Relaxed surfaces of S3Cu4I (P3m1)

Miller indices refer to the conventional cell with roughly a = 3.9 Å, c = 11.8 Å. A slab's termination, or an adsorbate's site, needn't be the most stable one. Unless it was free, the lattice is the bulk crystal's, which may come from another functional.

A (11-20) slab with CO added as an adsorbate (1 C, 20 Cu, 5 I, 1 O and 15 S atoms), relaxed in r2SCAN+rVV10 with the first 24 atoms held:
42
Lattice="6.613 0 0 0 11.8999 0 0 0 21.916" pbc="T T F"
I 2.164 5.231 5.344
S 4.478 8.851 5.526
S 6.511 2.017 5.997
S 6.606 11.852 6.054
Cu 1.837 2.946 6.44
Cu 3.884 6.848 6.38
Cu 4.611 10.899 6.419
Cu 2.703 9.041 6.77
Cu 1.449 6.691 7.395
Cu 5.219 8.692 7.637
I 5.577 5.387 7.67
S 3.278 0.012 7.849
S 3.313 2.151 7.84
Cu 5.49 2.728 7.845
Cu 1.139 11.13 7.848
S 0.882 8.817 7.906
S 0 0.008 9.708
S 0 2.127 9.708
Cu 2.204 2.682 9.708
I 2.204 5.333 9.708
Cu 4.409 6.73 9.708
Cu 2.204 8.857 9.708
S 4.409 8.936 9.708
Cu 4.409 11.272 9.708
S 0.884 8.814 11.51
S 3.267 0.036 11.551
S 3.286 2.167 11.583
Cu 5.473 2.733 11.551
Cu 1.134 11.13 11.578
I 5.579 5.392 11.748
Cu 5.221 8.711 11.778
Cu 1.448 6.685 12.02
Cu 2.703 9.048 12.645
Cu 4.6 10.925 12.984
Cu 3.889 6.861 13.05
S 6.583 2.045 13.352
S 6.593 11.88 13.362
Cu 2.168 2.605 13.538
S 4.479 8.876 13.885
I 2.169 5.231 14.059
C 3.05 1.758 14.92
O 3.584 1.186 15.738

A (11-20) slab (20 Cu, 5 I and 15 S atoms), relaxed in r2SCAN+rVV10 with the first 24 atoms held:
40
Lattice="6.613 0 0 0 11.8999 0 0 0 21.916" pbc="T T F"
I 2.164 5.231 5.344
S 4.478 8.851 5.526
S 6.511 2.017 5.997
S 6.606 11.852 6.054
Cu 1.837 2.946 6.44
Cu 3.884 6.848 6.38
Cu 4.611 10.899 6.419
Cu 2.703 9.041 6.77
Cu 1.449 6.691 7.395
Cu 5.219 8.692 7.637
I 5.577 5.387 7.67
S 3.278 0.012 7.849
S 3.313 2.151 7.84
Cu 5.49 2.728 7.845
Cu 1.139 11.13 7.848
S 0.882 8.817 7.906
S 0 0.008 9.708
S 0 2.127 9.708
Cu 2.204 2.682 9.708
I 2.204 5.333 9.708
Cu 4.409 6.73 9.708
Cu 2.204 8.857 9.708
S 4.409 8.936 9.708
Cu 4.409 11.272 9.708
S 0.885 8.816 11.512
S 3.28 0.011 11.568
S 3.312 2.151 11.575
Cu 5.495 2.724 11.573
Cu 1.14 11.13 11.563
I 5.572 5.385 11.741
Cu 5.222 8.691 11.778
Cu 1.462 6.689 12.003
Cu 2.703 9.041 12.652
Cu 1.83 2.941 12.973
Cu 3.888 6.851 13.031
Cu 4.615 10.899 12.996
S 6.506 2.011 13.423
S 6.612 11.847 13.364
S 4.479 8.854 13.891
I 2.164 5.231 14.059

A (11-20) slab (20 Cu, 5 I and 15 S atoms), relaxed in HSE06+D4 with the first 24 atoms held:
40
Lattice="6.613 0 0 0 11.8999 0 0 0 21.916" pbc="T T F"
I 2.164 5.231 5.344
S 4.478 8.851 5.526
S 6.511 2.017 5.997
S 6.606 11.852 6.054
Cu 1.837 2.946 6.44
Cu 3.884 6.848 6.38
Cu 4.611 10.899 6.419
Cu 2.703 9.041 6.77
Cu 1.449 6.691 7.395
Cu 5.219 8.692 7.637
I 5.577 5.387 7.67
S 3.278 0.012 7.849
S 3.313 2.151 7.84
Cu 5.49 2.728 7.845
Cu 1.139 11.13 7.848
S 0.882 8.817 7.906
S 0 0.008 9.708
S 0 2.127 9.708
Cu 2.204 2.682 9.708
I 2.204 5.333 9.708
Cu 4.409 6.73 9.708
Cu 2.204 8.857 9.708
S 4.409 8.936 9.708
Cu 4.409 11.272 9.708
Cu 5.455 2.757 11.531
S 0.894 8.822 11.516
S 3.283 0.045 11.568
S 3.297 2.117 11.595
Cu 1.146 11.122 11.551
I 5.556 5.374 11.728
Cu 5.236 8.698 11.779
Cu 1.375 6.634 11.937
Cu 2.683 9.008 12.707
Cu 1.84 2.97 13.017
Cu 4.593 10.925 13.042
Cu 3.96 6.795 13.152
S 6.608 11.896 13.32
S 6.481 2.012 13.381
S 4.499 8.858 13.893
I 2.115 5.268 14.072

A (11-20) slab with CO added as an adsorbate (1 C, 20 Cu, 5 I, 1 O and 15 S atoms), relaxed in HSE06+D4 with the first 24 atoms held:
42
Lattice="6.613 0 0 0 11.8999 0 0 0 21.916" pbc="T T F"
I 2.164 5.231 5.344
S 4.478 8.851 5.526
S 6.511 2.017 5.997
S 6.606 11.852 6.054
Cu 1.837 2.946 6.44
Cu 3.884 6.848 6.38
Cu 4.611 10.899 6.419
Cu 2.703 9.041 6.77
Cu 1.449 6.691 7.395
Cu 5.219 8.692 7.637
I 5.577 5.387 7.67
S 3.278 0.012 7.849
S 3.313 2.151 7.84
Cu 5.49 2.728 7.845
Cu 1.139 11.13 7.848
S 0.882 8.817 7.906
S 0 0.008 9.708
S 0 2.127 9.708
Cu 2.204 2.682 9.708
I 2.204 5.333 9.708
Cu 4.409 6.73 9.708
Cu 2.204 8.857 9.708
S 4.409 8.936 9.708
Cu 4.409 11.272 9.708
Cu 5.447 2.762 11.523
S 0.896 8.823 11.516
S 3.282 0.065 11.556
S 3.273 2.138 11.599
Cu 1.155 11.122 11.554
I 5.56 5.385 11.731
Cu 5.236 8.691 11.776
Cu 1.384 6.632 11.936
Cu 2.686 9.004 12.706
Cu 4.601 10.935 13.015
Cu 3.968 6.801 13.175
S 6.611 0.014 13.315
S 6.584 2.035 13.307
Cu 2.165 2.655 13.544
S 4.505 8.873 13.889
I 2.117 5.263 14.053
C 3.056 1.811 14.979
O 3.604 1.287 15.809
